Relaxed structures from a DFT study of an O vacancy near the interface of SiO2 on the polar faces of GaN

They can include metastable forms and reference structures, such as a clean host or a free molecule. Learned potentials proposed many of the starting structures, and made any amorphous part.

A periodic cell (Ga79H6N75O72Si33, charge +2), relaxed in r2SCAN:
265
Lattice="11.4786 0 0 -0.4415 11.4701 0 0.483 -0.349 25.1699" pbc="T T T"
N 2.219 8.722 0.295
N 8.374 7.141 0.493
N 9.315 4.111 0.629
N 3.174 5.638 0.649
N 0.056 6.422 0.58
N 5.335 7.908 0.647
N 4.526 11.02 0.554
N 1.806 0.324 0.74
N 6.187 4.784 0.704
N 0.941 3.374 0.785
N 10.627 9.472 0.761
N 7.644 10.261 0.79
N 10.246 1.107 0.859
N 7.131 1.839 0.866
N 4.03 2.62 0.908
Ga 7.943 5.348 1.243
Ga 1.83 6.954 1.208
Ga 10.164 7.657 1.213
Ga 4.016 9.256 1.175
Ga 3.632 0.782 1.292
Ga 11.051 4.646 1.314
Ga 4.941 6.103 1.348
Ga 7.114 8.473 1.322
Ga 0.945 9.974 1.252
Ga 6.69 0.031 1.362
Ga 0.505 1.596 1.444
Ga 8.909 2.353 1.401
Ga 2.697 3.897 1.391
Ga 5.803 3.088 1.495
Ga 9.374 10.808 1.458
N 7.98 5.413 3.222
N 1.818 6.958 3.174
N 10.173 7.688 3.184
N 4.008 9.232 3.161
N 0.941 9.98 3.212
N 6.674 0.043 3.314
N 3.591 0.808 3.27
N 8.876 2.363 3.347
N 2.689 3.895 3.316
N 11.07 4.649 3.256
N 4.91 6.17 3.275
N 7.107 8.46 3.256
N 0.509 1.593 3.362
N 5.788 3.111 3.404
N 9.332 10.766 3.374
Ga 1.832 0.293 3.925
Ga 9.296 4.16 3.94
Ga 3.141 5.682 3.914
Ga 0.039 6.443 3.867
Ga 8.426 7.178 3.91
Ga 5.329 7.963 3.895
Ga 2.265 8.729 3.88
Ga 10.656 9.458 3.901
Ga 4.459 11.004 3.917
Ga 10.209 1.093 3.988
Ga 7.115 1.828 3.99
Ga 4.004 2.596 3.97
Ga 0.924 3.392 3.955
Ga 6.235 4.913 3.966
Ga 7.553 10.24 3.959
N 0.037 6.448 5.83
N 2.264 8.744 5.835
N 1.807 0.311 5.88
N 10.194 1.088 5.93
N 7.094 1.853 5.928
N 3.997 2.62 5.918
N 0.915 3.391 5.887
N 9.285 4.167 5.889
N 6.217 4.932 5.911
N 3.15 5.681 5.856
N 8.419 7.2 5.87
N 5.337 7.968 5.857
N 10.649 9.479 5.851
N 7.546 10.249 5.913
N 4.458 11.02 5.877
Ga 6.663 0.068 6.543
Ga 3.57 0.825 6.527
Ga 0.493 1.603 6.533
Ga 8.861 2.375 6.541
Ga 2.671 3.916 6.537
Ga 11.062 4.658 6.503
Ga 1.821 6.949 6.462
Ga 10.18 7.716 6.509
Ga 7.093 8.464 6.548
Ga 4.029 9.238 6.52
Ga 0.922 9.999 6.507
Ga 9.33 10.751 6.524
Ga 5.771 3.15 6.554
Ga 7.966 5.434 6.581
Ga 4.896 6.199 6.572
N 11.052 4.652 8.441
N 1.839 6.95 8.382
N 6.664 0.095 8.501
N 3.56 0.843 8.485
N 0.484 1.611 8.488
N 8.848 2.379 8.481
N 5.756 3.18 8.509
N 2.646 3.936 8.483
N 7.939 5.444 8.546
N 4.896 6.213 8.547
N 10.164 7.73 8.473
N 7.087 8.473 8.515
N 4.039 9.249 8.481
N 0.91 10.011 8.474
N 9.34 10.744 8.488
Ga 0.07 6.452 8.974
Ga 2.249 8.714 9.037
Ga 1.789 0.327 9.114
Ga 10.176 1.094 9.071
Ga 7.077 1.908 9.144
Ga 3.975 2.671 9.085
Ga 9.286 4.167 9.123
Ga 7.553 10.265 9.097
Ga 4.455 11.043 9.089
Ga 0.894 3.402 9.155
Ga 3.124 5.7 9.185
Ga 8.41 7.215 9.199
Ga 5.339 7.982 9.227
Ga 10.658 9.473 9.158
Ga 6.178 4.933 9.275
N 0.125 6.466 10.841
N 2.247 8.711 10.937
N 10.154 1.067 10.995
N 3.919 2.691 11.007
N 7.579 10.292 11.029
N 1.802 0.336 11.109
N 7.049 1.949 11.099
N 0.836 3.394 11.146
N 9.271 4.175 11.057
N 3.134 5.703 11.13
N 4.441 11.076 11.093
N 8.411 7.228 11.193
N 6.132 4.934 11.312
N 5.334 8.047 11.265
N 10.702 9.442 11.329
Ga 3.572 0.922 11.503
Ga 6.689 0.133 11.623
Ga 11.028 4.777 11.584
Ga 3.909 9.309 11.615
Ga 9.336 10.775 11.602
Ga 0.41 1.579 11.723
Ga 8.854 2.388 11.686
Ga 1.79 6.964 11.737
Ga 10.261 7.525 11.678
Ga 2.621 3.939 11.841
Ga 7.948 5.402 11.834
Ga 1.076 9.998 11.754
Ga 5.637 3.097 11.855
Ga 7.143 8.576 11.873
Ga 4.813 6.259 11.989
O 10.641 5.983 13.066
O 2.388 9.952 13.226
H 1.616 7.13 13.257
O 6.842 0.103 13.397
O 11.584 0.947 13.424
O 4.882 2.426 13.45
H 2.536 3.905 13.377
O 9.244 2.305 13.456
O 8.207 5.329 13.635
O 7.451 9.095 13.619
O 4.677 6.589 13.814
Si 10.175 1.225 14.19
Si 7.36 10.595 14.226
O 8.926 11.219 14.157
Si 9.639 5.604 14.299
Si 2.828 9.74 14.774
Si 4.999 2.727 15.037
O 4.115 10.659 14.971
O 6.108 3.922 15.111
O 10.207 4.382 15.179
Si 3.933 6.814 15.226
O 3.093 8.226 15.19
O 9.708 6.934 15.256
O 2.817 5.651 15.475
O 10.572 1.792 15.678
O 6.675 10.686 15.707
O 3.626 3.192 15.82
O 1.626 10.301 15.796
O 5.546 1.437 15.864
Si 5.639 -0.167 15.996
O 1.053 3.589 16.009
Si 10.941 3.324 16.146
O 7.516 5.996 16.181
Si 2.498 4.282 16.28
Si 6.875 4.497 16.39
Si 8.707 7.073 16.501
O 4.895 6.947 16.575
O 8.46 8.685 16.712
O 10.604 10.269 16.654
O 7.95 3.413 16.923
Si 0.63 10.583 16.949
Si 9.234 9.839 17.521
O 4.729 10.838 17.479
O 5.753 4.686 17.554
O 10.409 3.463 17.687
O 2.389 4.752 17.846
O 8.362 11.15 17.82
O 9.304 6.613 17.939
Si 5.417 6.224 17.952
Si 8.882 3.344 18.253
O 1.138 11.103 18.336
O 6.777 6.748 18.726
O 9.881 9.369 18.934
Si 5.219 -0.23 19.04
O 8.682 1.965 19.078
O 4.234 6.209 19.056
Si 8.268 6.174 19.119
Si 8.279 0.41 19.192
O 8.421 4.561 19.236
O 4.277 1.065 19.272
Si 3.082 5.089 19.266
O 6.713 0.215 19.404
O 3.687 3.675 19.719
O 4.273 9.922 19.885
Si 1.496 0.146 19.952
O 1.904 1.699 20.01
Si 3.485 2.159 20.165
O 11.503 -0.229 20.434
O 2.144 8.303 20.37
Si 9.85 10.167 20.366
O 8.534 11.091 20.435
O 2.137 5.697 20.471
O 8.717 6.852 20.51
O 11.372 6.858 20.907
Si 3.079 9.547 20.902
O 2.089 10.827 20.889
Si 1.479 7.028 21.096
Si 9.926 7.372 21.424
O 9.965 8.994 21.459
O 4.016 2.165 21.672
O 5.388 -0.04 22.255
O 3.417 9.066 22.422
Si 4.817 1.356 22.79
O 1.528 7.345 22.844
O 9.722 6.735 22.921
O 4.933 4.448 23.411
O 11.012 4.407 23.404
O 5.73 8.872 23.399
O 8.309 4.316 23.545
O 2.319 4.876 23.504
O 1.059 1.009 23.608
O 5.966 2.131 23.632
O 9.694 2.106 23.567
O 6.945 6.486 23.618
Si 2.435 8.596 23.64
O 4.198 6.853 23.716
O 8.288 8.579 23.704
O 1.542 9.978 23.728
Ga 5.571 10.615 23.747
O 7.747 -0.305 23.761
O 3.641 0.812 23.843
O 9.864 10.559 23.792
Ga 6.569 3.902 23.941
Ga 0.728 5.632 23.885
Si 8.479 7.006 23.94
Si 9.715 3.647 23.978
Si 3.761 5.285 24.037
Si 2.234 0.086 24.147
Ga 10.798 0.8 24.066
Si 5.693 7.462 24.051
Si 8.387 10.094 24.198
H 1.448 2.956 24.933
H 11.026 9.284 24.922
H 7.58 1.453 25.01
H 4.631 2.304 25.066

A periodic cell (Ga79H6N75O72Si33), relaxed in r2SCAN:
265
Lattice="11.4786 0 0 -0.4415 11.4701 0 0.483 -0.349 25.1699" pbc="T T T"
N 2.214 8.729 0.286
N 8.373 7.144 0.492
N 9.31 4.117 0.631
N 0.051 6.43 0.574
N 5.334 7.912 0.647
N 4.524 11.023 0.552
N 1.803 0.328 0.737
N 6.184 4.788 0.704
N 3.173 5.643 0.651
N 0.937 3.381 0.784
N 10.623 9.478 0.764
N 7.641 10.264 0.793
N 10.242 1.114 0.858
N 7.127 1.844 0.865
N 4.025 2.624 0.906
Ga 7.939 5.354 1.244
Ga 1.825 6.963 1.203
Ga 10.162 7.662 1.214
Ga 4.009 9.26 1.171
Ga 3.627 0.784 1.287
Ga 11.049 4.658 1.308
Ga 4.938 6.109 1.349
Ga 7.112 8.476 1.321
Ga 0.944 9.978 1.25
Ga 6.686 0.034 1.361
Ga 0.502 1.601 1.44
Ga 8.905 2.359 1.401
Ga 2.692 3.903 1.39
Ga 5.798 3.093 1.495
Ga 9.371 10.815 1.458
N 7.974 5.422 3.223
N 1.812 6.966 3.172
N 10.166 7.696 3.185
N 4.002 9.239 3.159
N 0.935 9.988 3.211
N 6.669 0.051 3.313
N 3.586 0.814 3.267
N 8.87 2.37 3.346
N 2.684 3.903 3.315
N 11.065 4.657 3.254
N 4.905 6.177 3.275
N 7.101 8.466 3.256
N 0.504 1.601 3.359
N 5.783 3.117 3.403
N 9.327 10.774 3.374
Ga 1.827 0.3 3.928
Ga 9.291 4.168 3.941
Ga 3.135 5.692 3.916
Ga 0.034 6.452 3.87
Ga 8.42 7.187 3.917
Ga 5.324 7.971 3.9
Ga 2.259 8.737 3.883
Ga 10.651 9.467 3.905
Ga 4.454 11.011 3.919
Ga 10.205 1.1 3.99
Ga 7.11 1.834 3.994
Ga 3.998 2.601 3.97
Ga 0.918 3.399 3.957
Ga 6.229 4.921 3.97
Ga 7.547 10.247 3.964
N 0.028 6.461 5.83
N 2.255 8.755 5.835
N 1.8 0.319 5.88
N 10.188 1.097 5.929
N 7.087 1.861 5.929
N 3.991 2.628 5.915
N 0.908 3.399 5.886
N 9.277 4.176 5.888
N 6.209 4.942 5.911
N 3.143 5.692 5.856
N 8.411 7.212 5.875
N 5.33 7.978 5.859
N 10.642 9.49 5.851
N 7.539 10.258 5.914
N 4.452 11.029 5.875
Ga 3.562 0.833 6.533
Ga 0.485 1.611 6.543
Ga 8.855 2.382 6.547
Ga 2.666 3.926 6.539
Ga 11.055 4.671 6.505
Ga 1.813 6.961 6.467
Ga 10.172 7.731 6.523
Ga 4.021 9.248 6.529
Ga 0.912 10.009 6.521
Ga 9.323 10.76 6.534
Ga 6.655 0.075 6.554
Ga 5.764 3.159 6.558
Ga 7.959 5.446 6.586
Ga 4.889 6.212 6.581
Ga 7.083 8.476 6.566
N 11.043 4.669 8.438
N 1.829 6.963 8.383
N 6.656 0.102 8.506
N 3.553 0.853 8.483
N 0.474 1.621 8.494
N 8.841 2.387 8.482
N 5.746 3.191 8.507
N 2.64 3.947 8.48
N 7.93 5.457 8.545
N 10.153 7.752 8.483
N 7.072 8.487 8.529
N 4.026 9.262 8.48
N 0.895 10.024 8.483
N 9.332 10.754 8.487
N 4.888 6.23 8.552
Ga 0.058 6.471 8.982
Ga 1.785 0.337 9.13
Ga 10.166 1.093 9.093
Ga 7.067 1.918 9.145
Ga 3.965 2.677 9.093
Ga 9.278 4.178 9.122
Ga 2.239 8.73 9.052
Ga 7.555 10.279 9.123
Ga 4.442 11.049 9.11
Ga 0.885 3.417 9.154
Ga 3.115 5.713 9.188
Ga 8.4 7.23 9.212
Ga 10.643 9.496 9.207
Ga 6.168 4.946 9.281
Ga 5.317 8.004 9.259
N 0.108 6.484 10.845
N 2.233 8.722 10.938
N 10.142 1.069 11.006
N 3.908 2.703 11.008
N 9.262 4.188 11.049
N 7.581 10.307 11.045
N 1.801 0.35 11.118
N 7.038 1.96 11.093
N 0.828 3.417 11.133
N 3.125 5.714 11.125
N 4.427 11.088 11.092
N 8.4 7.238 11.198
N 6.125 4.942 11.306
N 5.303 8.069 11.289
N 10.686 9.469 11.369
Ga 3.572 0.936 11.548
Ga 6.673 0.139 11.609
Ga 11.017 4.794 11.586
Ga 0.406 1.601 11.704
Ga 8.846 2.399 11.676
Ga 1.78 6.98 11.735
Ga 10.252 7.546 11.706
Ga 3.864 9.341 11.727
Ga 2.612 3.954 11.84
Ga 7.939 5.412 11.835
Ga 1.077 10.01 11.784
Ga 9.312 10.807 11.758
Ga 5.628 3.106 11.857
Ga 7.12 8.587 11.868
Ga 4.805 6.266 11.997
O 10.624 5.986 13.066
O 2.515 9.955 13.185
H 1.613 7.112 13.257
O 6.826 0.114 13.382
O 11.603 1.038 13.418
O 9.215 2.325 13.446
O 4.868 2.414 13.441
H 2.52 3.915 13.372
O 8.198 5.317 13.63
O 7.43 9.096 13.616
O 4.709 6.49 13.826
O 8.949 11.216 13.943
Si 10.184 1.262 14.163
Si 7.356 10.606 14.192
Si 9.625 5.603 14.307
Si 2.829 9.746 14.813
Si 4.99 2.71 15.036
O 4.198 10.583 14.978
O 6.11 3.896 15.103
O 3.142 8.196 15.095
O 10.201 4.384 15.178
Si 3.934 6.787 15.216
O 9.684 6.935 15.245
O 2.807 5.633 15.472
O 10.492 1.803 15.662
O 1.628 10.303 15.721
O 6.752 10.753 15.692
O 3.619 3.184 15.804
O 5.535 1.419 15.856
Si 5.674 -0.184 15.998
O 1.035 3.578 15.984
Si 10.925 3.309 16.142
O 7.507 5.992 16.176
Si 2.481 4.261 16.269
Si 6.876 4.489 16.379
Si 8.698 7.085 16.506
O 4.888 6.921 16.575
O 8.45 8.676 16.735
O 10.692 10.188 16.69
O 7.952 3.41 16.916
Si 0.818 9.835 17.125
O 5.75 4.663 17.544
Si 9.346 9.816 17.498
O 4.815 10.819 17.489
O 10.406 3.464 17.684
O 2.38 4.713 17.839
O 8.437 11.123 17.825
Si 5.411 6.198 17.95
O 9.296 6.571 17.929
Si 8.881 3.326 18.25
O 1.224 11.015 18.286
O 6.768 6.715 18.737
O 9.817 9.287 18.974
Si 5.278 -0.259 19.052
O 8.679 1.95 19.067
O 4.229 6.169 19.055
Si 8.267 6.151 19.114
Si 8.341 0.372 19.181
O 8.415 4.537 19.244
O 4.371 1.056 19.299
Si 3.075 5.049 19.255
O 6.778 0.152 19.429
O 3.683 3.641 19.716
Si 1.547 0.052 19.811
O 4.325 9.895 19.901
O 1.935 1.631 19.96
Si 3.484 2.112 20.144
Si 9.891 10.145 20.35
O 2.198 8.27 20.388
O 11.131 11.169 20.415
O 2.128 5.663 20.464
O 8.722 6.822 20.513
O 8.603 11.115 20.459
O 11.377 6.845 20.91
Si 3.1 9.547 20.892
O 2.126 10.82 20.885
Si 1.487 7.012 21.068
Si 9.929 7.373 21.41
O 9.968 8.985 21.484
O 3.997 2.156 21.672
O 5.402 -0.035 22.253
O 3.42 9.081 22.439
Si 4.81 1.354 22.777
O 1.523 7.341 22.845
O 9.724 6.731 22.918
O 4.928 4.441 23.415
O 11.015 4.41 23.418
O 5.744 8.873 23.402
O 8.306 4.314 23.547
O 2.314 4.878 23.517
O 1.06 1.034 23.63
O 5.957 2.13 23.632
O 9.688 2.111 23.574
O 6.95 6.488 23.619
Si 2.415 8.61 23.626
O 4.21 6.846 23.715
O 8.292 8.582 23.712
O 1.514 9.984 23.732
Ga 5.568 10.616 23.742
O 7.746 -0.301 23.772
O 3.646 0.797 23.844
O 9.866 10.562 23.808
Ga 6.566 3.896 23.939
Ga 0.724 5.663 23.865
Si 8.486 7.008 23.934
Si 9.714 3.653 23.98
Si 3.759 5.286 24.038
Si 5.697 7.463 24.05
Si 2.229 0.089 24.14
Ga 10.797 0.805 24.058
Si 8.387 10.098 24.2
H 1.444 2.966 24.932
H 11.023 9.29 24.924
H 7.576 1.456 25.01
H 4.627 2.307 25.063

A periodic cell (Ga79H6N75O72Si33, charge +2), relaxed in HSE06:
265
Lattice="11.4786 0 0 -0.4415 11.4701 0 0.483 -0.349 25.1699" pbc="T T T"
N 2.249 8.979 0.418
N 3.075 5.817 0.48
N 8.43 7.321 0.501
N 5.371 8.095 0.648
N 4.577 11.203 0.589
N 9.318 4.272 0.699
N 6.183 4.979 0.679
N 0.042 6.582 0.671
N 1.871 0.569 0.831
N 0.946 3.556 0.828
N 10.686 9.665 0.829
N 7.695 10.405 0.776
N 10.277 1.272 0.903
N 7.168 2.005 0.882
N 4.073 2.818 0.94
Ga 7.953 5.531 1.248
Ga 1.813 7.167 1.202
Ga 4.043 9.444 1.202
Ga 11.066 4.825 1.349
Ga 4.906 6.281 1.283
Ga 10.207 7.854 1.291
Ga 7.156 8.63 1.333
Ga 0.988 10.213 1.347
Ga 6.75 0.189 1.371
Ga 3.701 0.976 1.354
Ga 8.939 2.511 1.443
Ga 2.708 4.083 1.367
Ga 0.524 1.79 1.507
Ga 5.849 3.271 1.489
Ga 9.41 10.973 1.485
N 8.021 5.574 3.23
N 4.932 6.323 3.231
N 1.867 7.118 3.18
N 10.225 7.853 3.248
N 4.064 9.389 3.19
N 6.736 0.189 3.323
N 3.663 0.964 3.316
N 2.737 4.063 3.308
N 11.116 4.805 3.299
N 7.159 8.605 3.267
N 0.999 10.15 3.284
N 0.561 1.752 3.415
N 8.928 2.512 3.382
N 5.849 3.268 3.399
N 9.387 10.916 3.403
Ga 6.275 5.072 3.95
Ga 3.179 5.845 3.921
Ga 0.1 6.596 3.895
Ga 8.478 7.328 3.936
Ga 5.377 8.108 3.895
Ga 2.326 8.877 3.91
Ga 4.528 11.148 3.948
Ga 1.899 0.458 3.964
Ga 10.264 1.242 4.018
Ga 7.166 1.974 3.998
Ga 4.065 2.763 3.97
Ga 0.978 3.554 3.981
Ga 9.344 4.314 3.954
Ga 10.715 9.619 3.954
Ga 7.61 10.385 3.971
N 1.897 0.438 5.906
N 7.167 1.971 5.931
N 4.081 2.751 5.918
N 0.997 3.521 5.916
N 9.363 4.296 5.903
N 6.29 5.059 5.899
N 3.216 5.826 5.867
N 0.123 6.581 5.861
N 8.499 7.327 5.894
N 5.411 8.094 5.867
N 2.343 8.864 5.87
N 10.738 9.611 5.901
N 7.623 10.375 5.917
N 4.538 11.137 5.908
N 10.281 1.219 5.956
Ga 3.656 0.954 6.539
Ga 8.934 2.499 6.536
Ga 2.765 4.049 6.531
Ga 11.141 4.793 6.516
Ga 1.894 7.084 6.521
Ga 10.268 7.837 6.538
Ga 7.172 8.595 6.55
Ga 1.024 10.131 6.545
Ga 9.403 10.88 6.533
Ga 6.746 0.185 6.561
Ga 0.59 1.72 6.551
Ga 5.857 3.271 6.552
Ga 8.041 5.553 6.579
Ga 4.974 6.319 6.566
Ga 4.103 9.356 6.561
N 6.769 0.178 8.515
N 3.667 0.948 8.491
N 0.625 1.69 8.515
N 8.938 2.473 8.467
N 5.873 3.264 8.507
N 2.774 4.049 8.465
N 11.154 4.762 8.458
N 8.045 5.528 8.543
N 5.003 6.298 8.535
N 1.919 7.067 8.465
N 10.275 7.831 8.508
N 7.193 8.586 8.513
N 4.125 9.343 8.54
N 1.049 10.126 8.512
N 9.432 10.862 8.477
Ga 10.283 1.206 9.034
Ga 4.085 2.762 9.08
Ga 1.026 3.513 9.092
Ga 9.393 4.237 9.126
Ga 0.159 6.538 9.062
Ga 10.773 9.62 9.134
Ga 7.672 10.371 9.142
Ga 4.554 11.164 9.116
Ga 1.952 0.41 9.192
Ga 7.183 1.977 9.151
Ga 3.234 5.802 9.194
Ga 8.495 7.303 9.158
Ga 5.46 8.054 9.198
Ga 2.335 8.824 9.16
Ga 6.288 5.015 9.259
N 10.313 1.197 10.943
N 4.057 2.774 10.974
N 1.014 3.474 11.05
N 9.404 4.178 11.047
N 0.167 6.531 10.988
N 7.167 1.96 11.119
N 3.248 5.791 11.123
N 2.369 8.818 11.117
N 10.843 9.571 11.133
N 7.743 10.377 11.078
N 4.543 11.17 11.085
N 8.516 7.283 11.162
N 5.486 8.064 11.221
N 1.984 0.406 11.318
N 6.282 4.979 11.298
Ga 0.577 1.677 11.445
Ga 10.322 7.781 11.407
Ga 4.135 9.363 11.459
Ga 11.165 4.755 11.624
Ga 6.807 0.153 11.693
Ga 8.976 2.404 11.727
Ga 9.527 10.898 11.669
Ga 3.796 1.072 11.794
Ga 5.771 3.135 11.751
Ga 2.764 4.014 11.795
Ga 8.117 5.439 11.8
Ga 1.903 7.011 11.841
Ga 7.266 8.635 11.855
Ga 4.945 6.281 11.986
Ga 1.103 10.041 11.996
O 10.705 -0.172 13.3
O 4.795 1.986 13.313
H 2.715 3.851 13.319
O 11.225 5.06 13.393
H 1.753 6.933 13.358
O 6.089 11.2 13.405
O 8.999 1.842 13.456
O 8.544 5.194 13.529
O 7.448 8.929 13.64
O 1.493 9.586 13.745
O 4.867 6.332 13.823
Si 9.767 0.698 14.3
Si 9.938 5.13 14.325
Si 6.956 10.28 14.386
Si 4.953 2.25 14.945
O 6.205 3.321 14.993
O 8.246 11.117 14.958
O 3.23 7.92 15.124
Si 2.304 9.236 15.086
Si 4.048 6.516 15.205
O 2.918 5.344 15.34
O 9.987 6.452 15.304
O 3.302 10.486 15.345
O 10.725 1.382 15.422
O 9.985 3.89 15.356
O 3.603 2.857 15.622
O 5.954 9.977 15.629
O 5.338 0.953 15.84
O 1.032 3.309 15.816
Si 10.977 2.848 16.062
Si 2.497 3.966 16.073
O 7.694 5.419 16.12
Si 4.676 10.838 16.121
O 10.45 10.144 16.215
Si 6.998 3.923 16.274
Si 8.866 6.523 16.446
O 1.309 9.09 16.418
O 5.001 6.517 16.586
O 8.528 8.137 16.58
O 7.98 2.784 16.875
Si 9.196 9.509 17.029
Si 0.226 9.917 17.225
O 5.853 4.179 17.39
O 10.495 2.766 17.631
O 2.403 4.401 17.637
O 8.161 10.536 17.631
O 4.485 10.422 17.675
Si 5.555 5.687 17.897
O 9.409 6.146 17.931
Si 8.958 2.693 18.168
O 0.921 10.993 18.188
O 10.434 9.246 18.36
O 6.924 6.117 18.755
O 8.723 1.306 18.99
Si 3.185 4.445 19.027
O 4.369 5.549 18.994
Si 8.279 -0.24 19.064
O 8.565 3.945 19.134
Si 8.439 5.559 19.096
O 3.702 2.936 19.2
Si 4.791 10.635 19.237
O 6.327 11.018 19.461
O 4.403 0.455 19.672
Si 1.102 11.12 19.825
Si 10.124 9.666 20.026
O 4.399 9.316 20.125
O 8.66 10.281 20.105
Si 3.577 1.705 20.198
O 2.056 1.099 20.274
O 2.238 4.825 20.301
O 1.933 9.858 20.371
O 11.101 10.864 20.413
O 9.088 6.081 20.504
O 2.624 7.348 20.805
O 10.347 8.335 20.863
Si 3.088 8.903 20.982
Si 1.902 6.009 21.314
O 0.27 6.18 21.4
Si 10.236 6.807 21.36
O 4.115 2.284 21.599
O 5.354 0.113 22.381
O 3.224 9.055 22.588
Si 4.866 1.563 22.822
O 2.337 5.564 22.929
O 9.819 6.747 22.954
O 4.854 4.545 23.348
O 5.842 9.062 23.376
O 1.036 7.83 23.545
O 6.049 2.342 23.604
O 9.727 2.286 23.615
O 8.362 4.492 23.601
O 11.133 4.542 23.617
O 7.035 6.675 23.623
O 8.474 8.732 23.634
O 4.362 7.026 23.678
O 7.819 -0.162 23.763
O 1.094 1.368 23.763
Si 2.2 8.887 23.84
O 1.568 10.383 23.802
O 9.943 10.741 23.797
Ga 5.631 10.781 23.804
O 3.66 1.19 23.904
Ga 6.573 4.112 23.916
Si 3.764 5.55 23.865
Ga 0.453 6.131 23.908
Si 8.574 7.166 23.935
Ga 10.837 0.982 24.103
Si 9.758 3.812 24.06
Si 5.793 7.668 24.052
Si 8.471 10.243 24.18
Si 2.283 0.437 24.253
H 7.642 1.626 25.027
H 1.382 3.091 24.983
H 11.108 9.438 24.985
H 4.643 2.466 25.098
